Relaxed structures: Fm-3m RbBr(110) on P42/mnm Bi2MgO6(110)

2 cells of RbBr(110) on 1 of Bi2MgO6(110), with [001] along [1-10]; the film is strained by +0.7% and −0.5% in the plane and −0.4% along its normal. The learned potential PET-MAD placed the film on the substrate, for up to three pairs of terminations. DFT then relaxed up to 6 Å on each side of the interface, with the rest of the substrate held and the rest of the film rigid, and the same atoms of each slab alone.

The interface (28 Bi, 16 Br, 14 Mg, 84 O and 16 Rb atoms), relaxed in r2SCAN+rVV10:
158
Lattice="6.825 0 0 0 9.7636 0 0 0 56" pbc="T T F"
O 3.411 0 6.918
O 3.395 3.241 7.023
O 3.41 6.523 7.019
O 1.311 4.885 8.089
O 5.515 4.88 8.096
O 1.261 1.596 8.207
Bi 3.416 1.639 8.202
O 5.57 1.603 8.184
Mg 3.411 4.882 8.201
Bi 3.414 8.125 8.201
O 1.259 8.166 8.203
O 5.568 8.167 8.198
Bi 6.824 6.538 8.45
Mg 0 0.001 8.476
Bi 0.006 3.227 8.452
O 3.42 9.762 9.601
O 3.411 3.244 9.657
O 3.414 6.515 9.655
O 6.821 0 10.454
O 6.822 3.287 10.478
O 6.823 6.475 10.477
Bi 3.41 6.508 11.749
Mg 3.412 9.762 11.719
Bi 0 1.624 11.82
O 2.086 1.603 11.756
O 4.739 1.604 11.757
Bi 3.412 3.255 11.751
O 2.055 4.881 11.777
O 4.766 4.881 11.778
Mg 6.822 4.881 11.818
Bi 0 8.14 11.82
O 2.085 8.159 11.758
O 4.739 8.157 11.76
O 0 0 13.122
O 0 3.273 13.082
O 0 6.491 13.082
O 3.413 0 13.834
O 3.413 3.273 13.874
O 3.413 6.491 13.874
Mg 0 0 15.184
O 1.311 1.609 15.184
Bi 3.413 1.628 15.184
O 5.514 1.609 15.184
Bi 0 3.253 15.184
O 1.35 4.882 15.184
Mg 3.413 4.882 15.184
O 5.475 4.882 15.184
Bi 0 6.51 15.184
Bi 3.413 8.135 15.184
O 1.311 8.155 15.184
O 5.514 8.155 15.184
O 3.413 0 16.534
O 3.413 3.273 16.495
O 3.413 6.491 16.495
O 0 0 17.247
O 0 3.273 17.286
O 0 6.491 17.286
Mg 3.413 0 18.597
Bi 0 1.628 18.597
O 2.102 1.609 18.597
O 4.723 1.609 18.597
Bi 3.413 3.253 18.597
Mg 0 4.882 18.597
O 2.062 4.882 18.597
O 4.763 4.882 18.597
Bi 3.413 6.51 18.597
Bi 0 8.135 18.597
O 2.102 8.155 18.597
O 4.723 8.155 18.597
O 0 0 19.947
O 0 3.273 19.907
O 0 6.491 19.907
O 3.413 0 20.659
O 3.413 3.273 20.699
O 3.413 6.491 20.699
Mg 0 0 22.009
O 1.311 1.609 22.009
Bi 3.413 1.628 22.009
O 5.514 1.609 22.009
Bi 0 3.253 22.009
O 1.35 4.882 22.009
Mg 3.413 4.882 22.009
O 5.475 4.882 22.009
Bi 0 6.51 22.009
Bi 3.413 8.135 22.009
O 1.311 8.155 22.009
O 5.514 8.155 22.009
O 3.413 3.273 23.32
O 3.413 6.491 23.32
O 3.413 0 23.359
O 0 0 24.072
O 0 3.273 24.111
O 0 6.491 24.111
Mg 3.413 0 25.439
Bi 0.001 1.635 25.399
O 2.091 1.611 25.416
O 4.735 1.611 25.417
Bi 3.413 3.259 25.423
Mg 0.001 4.882 25.436
O 2.059 4.882 25.401
O 4.768 4.882 25.401
Bi 3.413 6.506 25.424
Bi 0.001 8.128 25.399
O 2.091 8.153 25.415
O 4.736 8.153 25.416
O 0.001 -0.001 26.726
O 0.001 3.267 26.777
O 0.001 6.497 26.777
O 3.414 -0.001 27.53
O 3.414 3.262 27.49
O 3.414 6.505 27.491
Mg 0.002 0 28.682
O 1.281 1.576 28.901
Bi 3.415 1.641 28.885
O 5.548 1.575 28.899
Bi 0.002 3.22 28.857
Mg 3.415 4.881 28.903
Bi 0.002 6.543 28.857
Bi 3.415 8.125 28.89
O 1.281 8.188 28.906
O 5.548 8.187 28.907
O 1.324 4.881 29.03
O 5.505 4.881 29.03
O 3.416 3.231 30.095
O 3.414 6.531 30.093
O 3.415 0.002 30.252
Br 0 2.761 31.82
Br 0.006 6.969 31.828
Rb 3.411 2.296 32.481
Rb 3.42 7.354 32.508
Rb 0.007 9.727 34.434
Rb 0.002 4.843 34.543
Br 3.415 4.826 34.744
Br 3.42 9.718 34.824
Br 0.005 2.394 37.049
Rb 3.417 2.394 37.049
Br 0.005 7.276 37.049
Rb 3.417 7.276 37.049
Rb 0.005 4.835 39.464
Br 3.417 4.835 39.464
Rb 0.005 9.717 39.464
Br 3.417 9.717 39.464
Br 0.005 2.394 41.879
Rb 3.417 2.394 41.879
Br 0.005 7.276 41.879
Rb 3.417 7.276 41.879
Rb 0.005 4.835 44.294
Br 3.417 4.835 44.294
Rb 0.005 9.717 44.294
Br 3.417 9.717 44.294
Rb 3.425 2.396 46.745
Rb 3.425 7.277 46.745
Br 0.011 2.396 46.751
Br 0.011 7.278 46.751
Rb 0.003 4.834 49.049
Rb 0.003 9.716 49.049
Br 3.417 4.841 49.063
Br 3.417 9.723 49.063

The strained slab of Fm-3m RbBr(110) alone (16 Br and 16 Rb atoms), relaxed in r2SCAN+rVV10:
32
Lattice="6.825 0 0 0 9.7636 0 0 0 30.24" pbc="T T F"
Br 6.814 2.397 6.733
Br 0.015 7.282 6.721
Rb 3.431 7.274 6.746
Rb 3.403 2.4 6.751
Rb 0.007 4.841 9.05
Rb 0.004 9.714 9.045
Br 3.414 9.72 9.047
Br 3.419 4.842 9.056
Br 0.001 2.396 11.505
Rb 3.414 2.396 11.505
Br 0.001 7.278 11.505
Rb 3.414 7.278 11.505
Rb 0.001 4.837 13.92
Br 3.414 4.837 13.92
Rb 0.001 9.719 13.92
Br 3.414 9.719 13.92
Br 0.001 2.396 16.335
Rb 3.414 2.396 16.335
Br 0.001 7.278 16.335
Rb 3.414 7.278 16.335
Rb 0.001 4.837 18.75
Br 3.414 4.837 18.75
Rb 0.001 9.719 18.75
Br 3.414 9.719 18.75
Br 0.007 2.398 21.207
Rb 3.421 2.397 21.201
Br 0.007 7.28 21.207
Rb 3.421 7.279 21.201
Br 3.413 4.843 23.519
Rb 6.824 4.836 23.505
Br 3.413 9.725 23.519
Rb 6.824 9.718 23.505
